Relaxed surfaces of Ta3O6N (Cm)

Miller indices refer to the conventional cell with roughly a = 20.8 Å, b = 3.9 Å, c = 11.9 Å, beta = 120.0°. A slab's termination, or an adsorbate's site, needn't be the most stable one. Unless it was free, the lattice is the bulk crystal's, which may come from another functional.

A (010) slab (18 N, 108 O and 54 Ta atoms), relaxed in r2SCAN with the first 60 atoms held:
180
Lattice="11.9242 0 0 1.5619 17.9472 0 0 0 24.5367" pbc="T T F"
Ta 11.922 0.001 11.305
O 4.838 0.558 11.305
N 1.903 1.009 11.305
Ta 6.644 1.439 11.305
O 11.329 1.872 11.305
O 8.476 2.301 11.305
Ta 1.442 2.887 11.305
O 5.78 3.232 11.305
Ta 9.965 3.387 11.305
O 3.085 3.762 11.305
N 11.896 4.522 11.305
Ta 4.762 4.75 11.305
O 9.021 5.111 11.305
O 6.353 5.897 11.305
O 3.612 6.664 11.305
Ta 8.028 6.67 11.305
O 9.722 8.118 11.305
O 6.899 8.66 11.305
O 1.462 10.432 11.305
O 7.9 12.177 11.305
O 5.094 12.661 11.305
Ta 6.822 14.182 11.305
O 11.251 14.172 11.305
O 8.493 14.967 11.305
O 5.752 15.671 11.305
Ta 10.117 16.104 11.305
N 2.887 16.291 11.305
O 11.777 17.096 11.305
Ta 4.84 17.519 11.305
O 9.088 17.617 11.305
O 6.643 1.459 13.232
O 1.157 3.203 13.232
O 10.275 3.687 13.232
O 4.508 5.198 13.232
Ta 12.003 5.208 13.232
O 1.75 5.993 13.232
O 10.933 6.697 13.232
Ta 3.374 7.13 13.232
N 8.068 7.317 13.232
O 5.034 8.123 13.232
Ta 10.021 8.546 13.232
O 2.345 8.644 13.232
Ta 6.741 8.974 13.232
O 11.581 9.531 13.232
N 8.646 9.982 13.232
Ta 1.463 10.412 13.232
O 6.148 10.845 13.232
O 3.295 11.275 13.232
Ta 8.185 11.861 13.232
O 12.523 12.206 13.232
Ta 4.784 12.36 13.232
O 9.828 12.736 13.232
N 6.715 13.495 13.232
Ta 11.505 13.723 13.232
O 3.839 14.084 13.232
O 13.096 14.87 13.232
Ta 2.847 15.644 13.232
O 10.355 15.638 13.232
O 4.54 17.091 13.232
O 1.718 17.634 13.232
N 1.832 0.948 7.036
O 11.834 16.991 6.982
O 11.329 1.875 7.121
O 5.672 3.102 7.134
O 2.982 3.802 7.053
O 6.335 5.747 7.083
O 8.492 15.074 7.125
O 5.713 15.698 7.12
O 8.426 2.372 7.194
O 9.074 5.115 7.157
O 9.141 17.711 7.158
O 4.843 0.486 7.291
N 11.88 4.342 7.425
O 6.919 8.436 7.447
O 1.448 10.409 7.364
Ta 1.597 17.841 7.45
Ta 6.66 1.452 7.508
Ta 1.376 2.892 7.456
Ta 9.99 3.484 7.492
Ta 4.746 4.796 7.497
O 3.704 6.464 7.532
Ta 8.011 6.81 7.541
O 9.592 7.913 7.457
O 7.886 12.395 7.47
O 5.22 12.886 7.468
Ta 6.815 14.044 7.55
O 11.124 14.339 7.532
Ta 10.112 16.04 7.494
N 2.892 16.372 7.475
Ta 4.828 17.391 7.491
Ta 1.452 10.409 9.091
O 3.314 11.301 9.24
O 6.672 1.478 9.29
O 1.286 3.05 9.315
O 10.161 3.636 9.336
O 4.66 4.951 9.343
Ta 12.032 5.172 9.323
Ta 3.365 7.133 9.302
Ta 10.033 8.498 9.274
O 2.326 8.594 9.264
Ta 6.704 8.996 9.263
O 11.544 9.495 9.265
N 8.625 9.934 9.283
O 6.17 10.894 9.297
Ta 8.192 11.833 9.286
O 12.529 12.239 9.253
Ta 4.751 12.396 9.264
Ta 11.486 13.701 9.295
Ta 2.786 15.641 9.343
O 10.219 15.886 9.343
O 4.627 17.166 9.34
O 1.592 17.782 9.315
O 1.788 5.877 9.378
O 10.962 6.638 9.362
N 7.993 7.162 9.378
O 5.031 8.112 9.41
O 9.817 12.728 9.432
N 6.77 13.673 9.384
O 3.799 14.116 9.4
O 13.025 14.964 9.397
O 3.074 3.754 15.105
O 8.981 5.142 15.137
O 6.282 5.991 15.14
O 11.774 17.085 15.126
O 11.351 1.921 15.24
Ta 4.743 4.727 15.242
N 11.951 4.7 15.153
Ta 7.967 6.667 15.194
O 3.476 6.912 15.194
O 9.808 8.193 15.197
O 6.774 8.808 15.222
O 1.491 10.452 15.247
O 8.029 12.023 15.221
O 4.979 12.61 15.201
O 11.403 13.925 15.194
Ta 6.851 14.145 15.214
O 8.531 14.851 15.158
O 5.781 15.612 15.174
N 2.812 16.135 15.159
Ta 10.108 16.106 15.234
Ta 11.885 0.023 15.274
O 4.801 0.521 15.272
N 1.882 0.96 15.253
O 8.495 2.327 15.297
Ta 1.449 2.859 15.251
O 5.786 3.265 15.284
Ta 9.933 3.422 15.273
Ta 4.852 17.471 15.263
O 9.069 17.568 15.273
Ta 6.633 1.435 15.445
Ta 11.996 5.071 16.987
O 4.381 5.366 17.005
Ta 3.369 7.067 17.042
Ta 10.01 8.417 17.045
Ta 1.479 10.425 17.029
Ta 4.808 12.457 17.045
Ta 11.489 13.769 17.039
O 10.447 15.437 17.005
Ta 2.83 15.783 16.996
O 1.143 3.422 17.067
O 10.402 3.912 17.069
N 8.073 7.399 17.062
Ta 6.778 8.867 17.087
Ta 8.119 11.865 17.081
N 6.699 13.315 17.112
O 4.411 16.886 17.08
O 1.737 17.409 17.09
O 6.629 1.436 17.173
O 11.586 9.459 17.246
O 3.245 11.346 17.342
O 1.749 6.1 17.412
O 10.895 6.725 17.416
O 2.398 8.737 17.378
O 6.148 10.848 17.415
O 12.415 12.075 17.403
O 3.893 14.088 17.379
N 8.575 9.921 17.5
O 9.725 12.776 17.484
O 13.078 14.721 17.454
O 5.091 8.017 17.555
